Relaxed structures: Im-3m Li(100) on P4/mmm MnPt(110)

11 cells of Li(100) on 9 of MnPt(110), with [01-3] along [001]; the film is strained by +1.0% and −2.1% in the plane and +1.1% along its normal. The learned potential PET-MAD placed the film on the substrate, for up to three pairs of terminations. DFT then relaxed up to 6 Å on each side of the interface, with the rest of the substrate held and the rest of the film rigid, and the same atoms of each slab alone.

The interface (Li77Mn54Pt54), relaxed in r2SCAN+rVV10:
185
Lattice="-10.9465 0 0 -3.6488 -11.9878 0 0 0 35.84" pbc="T T F"
Mn -10.947 -9.99 6.947
Mn -7.298 -9.99 6.947
Mn -3.649 -9.99 6.947
Pt -12.771 -7.992 6.947
Pt -9.122 -7.992 6.947
Pt -5.473 -7.992 6.947
Mn -10.947 -5.994 6.947
Mn -7.298 -5.994 6.947
Mn -3.649 -5.994 6.947
Pt -9.122 -3.996 6.947
Pt -5.473 -3.996 6.947
Pt -1.824 -3.996 6.947
Mn -10.947 -1.998 6.947
Mn -7.298 -1.998 6.947
Mn -3.649 -1.998 6.947
Pt -9.122 0 6.947
Pt -5.473 0 6.947
Pt -1.824 0 6.947
Pt -12.771 -9.99 8.945
Pt -9.122 -9.99 8.945
Pt -5.473 -9.99 8.945
Mn -10.947 -7.992 8.945
Mn -7.298 -7.992 8.945
Mn -3.649 -7.992 8.945
Pt -9.122 -5.994 8.945
Pt -5.473 -5.994 8.945
Pt -1.824 -5.994 8.945
Mn -10.946 -3.996 8.945
Mn -7.298 -3.996 8.945
Mn -3.649 -3.996 8.945
Pt -9.122 -1.998 8.945
Pt -5.473 -1.998 8.945
Pt -1.824 -1.998 8.945
Mn -7.298 0 8.945
Mn -3.649 0 8.945
Mn 0 0 8.945
Mn -10.947 -9.99 10.943
Mn -7.298 -9.99 10.943
Mn -3.649 -9.99 10.943
Pt -12.771 -7.992 10.943
Pt -9.122 -7.992 10.943
Pt -5.473 -7.992 10.943
Mn -10.947 -5.994 10.943
Mn -7.298 -5.994 10.943
Mn -3.649 -5.994 10.943
Pt -9.122 -3.996 10.943
Pt -5.473 -3.996 10.943
Pt -1.824 -3.996 10.943
Mn -10.947 -1.998 10.943
Mn -7.298 -1.998 10.943
Mn -3.649 -1.998 10.943
Pt -9.122 0 10.943
Pt -5.473 0 10.943
Pt -1.824 0 10.943
Pt -12.769 -9.992 12.935
Pt -9.122 -9.991 12.936
Pt -5.473 -9.991 12.935
Mn -10.946 -7.993 12.944
Mn -7.299 -7.993 12.946
Mn -3.647 -7.993 12.943
Pt -9.122 -5.994 12.936
Pt -5.473 -5.996 12.934
Pt -1.824 -5.995 12.933
Mn -10.945 -3.996 12.944
Mn -7.297 -3.997 12.944
Mn -3.648 -3.998 12.943
Pt -9.121 -1.997 12.935
Pt -5.473 -1.999 12.934
Pt -1.823 -1.999 12.934
Mn -10.945 -0.001 12.946
Mn -7.297 0 12.945
Mn -3.648 -0.001 12.946
Pt -12.769 -7.993 14.918
Pt -9.126 -7.993 14.923
Pt -5.468 -7.994 14.918
Pt -9.12 -3.993 14.92
Pt -5.472 -3.998 14.918
Pt -1.822 -4 14.917
Pt -9.118 0.001 14.925
Pt -5.474 -0.003 14.922
Pt -1.822 -0.001 14.921
Mn -10.945 -9.991 14.975
Mn -7.296 -9.992 14.971
Mn -3.643 -9.99 14.969
Mn -10.947 -5.997 14.969
Mn -7.297 -5.993 14.968
Mn -3.647 -5.994 14.969
Mn -10.941 -1.998 14.972
Mn -7.295 -1.999 14.971
Mn -3.65 -1.998 14.965
Mn -14.59 -11.983 16.907
Mn -10.959 -7.993 16.917
Mn -7.293 -7.99 16.884
Mn -3.64 -7.992 16.898
Mn -10.946 -4.002 16.899
Mn -7.296 -3.999 16.906
Mn -3.645 -3.995 16.9
Pt -1.827 -2.001 16.942
Mn -7.299 -0.001 16.916
Mn -3.646 -0.001 16.905
Pt -12.768 -9.99 16.972
Pt -9.117 -9.993 16.959
Pt -5.466 -9.989 16.957
Pt -9.123 -5.993 16.953
Pt -5.474 -5.993 16.957
Pt -1.825 -5.995 16.963
Pt -9.113 -1.999 16.967
Pt -5.47 -2.003 16.956
Li -9.096 -7.997 18.819
Li -10.966 -1.984 18.799
Li -10.915 -10.002 18.919
Li -7.249 -9.984 18.898
Li -3.642 -9.992 18.879
Li -5.499 -7.98 18.855
Li -10.94 -6 18.895
Li -7.317 -5.97 18.908
Li -3.658 -5.974 18.866
Li -1.819 -4.056 18.939
Li -9.127 -3.987 18.933
Li -5.455 -4.03 18.923
Li -7.258 -2.019 18.893
Li -3.625 -2.011 18.867
Li -5.456 -0.018 18.901
Li -1.841 -0.026 18.925
Li -12.771 -11.963 18.97
Li -12.791 -7.98 18.965
Li -10.612 -7.904 21.213
Li -9.33 -2.017 21.18
Li -8.809 -10.058 21.296
Li -3.988 -11.942 21.405
Li -5.319 -9.558 21.365
Li -7.681 -7.493 21.356
Li -5.023 -6.572 21.42
Li -1.208 -2.642 21.358
Li -3.645 -0.375 21.449
Li -12.682 -9.837 21.545
Li -3.921 -3.436 21.528
Li -2.092 -6.069 21.589
Li -6.934 -4.028 21.617
Li -7.046 -0.453 21.556
Li -9.968 -5.024 21.681
Li -13.449 -11.658 23.769
Li -10.132 -10.568 23.769
Li -6.814 -9.479 23.769
Li -3.497 -8.389 23.769
Li -11.127 -7.299 23.769
Li -7.81 -6.209 23.769
Li -4.492 -5.119 23.769
Li -12.122 -4.03 23.769
Li -8.805 -2.94 23.769
Li -5.488 -1.85 23.769
Li -2.171 -0.76 23.769
Li -7.977 -11.654 25.471
Li -4.66 -10.564 25.471
Li -12.29 -9.475 25.471
Li -8.973 -8.385 25.471
Li -5.655 -7.295 25.471
Li -2.338 -6.205 25.471
Li -9.968 -5.115 25.471
Li -6.651 -4.026 25.471
Li -3.333 -2.936 25.471
Li -10.963 -1.846 25.471
Li -7.646 -0.756 25.471
Li -13.45 -11.648 27.171
Li -10.133 -10.558 27.171
Li -6.816 -9.468 27.171
Li -3.499 -8.378 27.171
Li -11.128 -7.288 27.171
Li -7.811 -6.199 27.171
Li -4.494 -5.109 27.171
Li -12.123 -4.019 27.171
Li -8.806 -2.929 27.171
Li -5.489 -1.839 27.171
Li -2.172 -0.75 27.171
Li -7.979 -11.645 29.038
Li -4.662 -10.556 29.038
Li -12.292 -9.466 29.038
Li -8.975 -8.376 29.038
Li -5.657 -7.286 29.038
Li -2.34 -6.197 29.038
Li -9.97 -5.107 29.038
Li -6.653 -4.017 29.038
Li -3.336 -2.927 29.038
Li -10.965 -1.837 29.038
Li -7.648 -0.748 29.038

The strained slab of Im-3m Li(100) alone (Li77), relaxed in r2SCAN+rVV10:
77
Lattice="-10.9465 0 0 -3.6488 -11.9878 0 0 0 24" pbc="T T F"
Li -4.668 -10.567 6.741
Li -12.293 -9.487 6.748
Li -8.968 -8.405 6.742
Li -5.658 -7.294 6.738
Li -2.329 -6.205 6.745
Li -9.953 -5.125 6.747
Li -10.964 -1.854 6.743
Li -7.984 -11.676 6.755
Li -6.644 -4.012 6.766
Li -3.332 -2.943 6.771
Li -7.648 -0.759 6.768
Li -13.462 -11.663 8.611
Li -10.132 -10.574 8.61
Li -6.81 -9.485 8.601
Li -3.499 -8.394 8.604
Li -11.126 -7.308 8.605
Li -7.807 -6.217 8.608
Li -4.492 -5.139 8.611
Li -12.106 -4.039 8.61
Li -8.814 -2.944 8.617
Li -5.479 -1.847 8.632
Li -2.156 -0.768 8.614
Li -7.97 -11.675 10.296
Li -4.659 -10.576 10.312
Li -12.283 -9.493 10.304
Li -8.966 -8.405 10.304
Li -5.656 -7.32 10.307
Li -2.333 -6.226 10.307
Li -9.966 -5.142 10.31
Li -6.647 -4.048 10.303
Li -3.322 -2.962 10.301
Li -10.96 -1.872 10.316
Li -7.647 -0.771 10.306
Li -13.445 -11.682 11.993
Li -10.128 -10.592 11.993
Li -6.811 -9.502 11.993
Li -3.494 -8.412 11.993
Li -11.123 -7.322 11.993
Li -7.806 -6.233 11.993
Li -4.489 -5.143 11.993
Li -12.118 -4.053 11.993
Li -8.801 -2.963 11.993
Li -5.484 -1.873 11.993
Li -2.167 -0.784 11.993
Li -7.974 -11.678 13.695
Li -4.657 -10.588 13.695
Li -12.286 -9.498 13.695
Li -8.969 -8.408 13.695
Li -5.652 -7.318 13.695
Li -2.335 -6.229 13.695
Li -9.964 -5.139 13.695
Li -6.647 -4.049 13.695
Li -3.33 -2.959 13.695
Li -10.959 -1.869 13.695
Li -7.642 -0.78 13.695
Li -13.447 -11.671 15.395
Li -10.13 -10.581 15.395
Li -6.813 -9.491 15.395
Li -3.495 -8.402 15.395
Li -11.125 -7.312 15.395
Li -7.808 -6.222 15.395
Li -4.491 -5.132 15.395
Li -12.12 -4.043 15.395
Li -8.803 -2.953 15.395
Li -5.486 -1.863 15.395
Li -2.169 -0.773 15.395
Li -7.976 -11.669 17.262
Li -4.659 -10.579 17.262
Li -12.288 -9.489 17.262
Li -8.971 -8.4 17.262
Li -5.654 -7.31 17.262
Li -2.337 -6.22 17.262
Li -9.966 -5.13 17.262
Li -6.649 -4.04 17.262
Li -3.332 -2.951 17.262
Li -10.961 -1.861 17.262
Li -7.644 -0.771 17.262
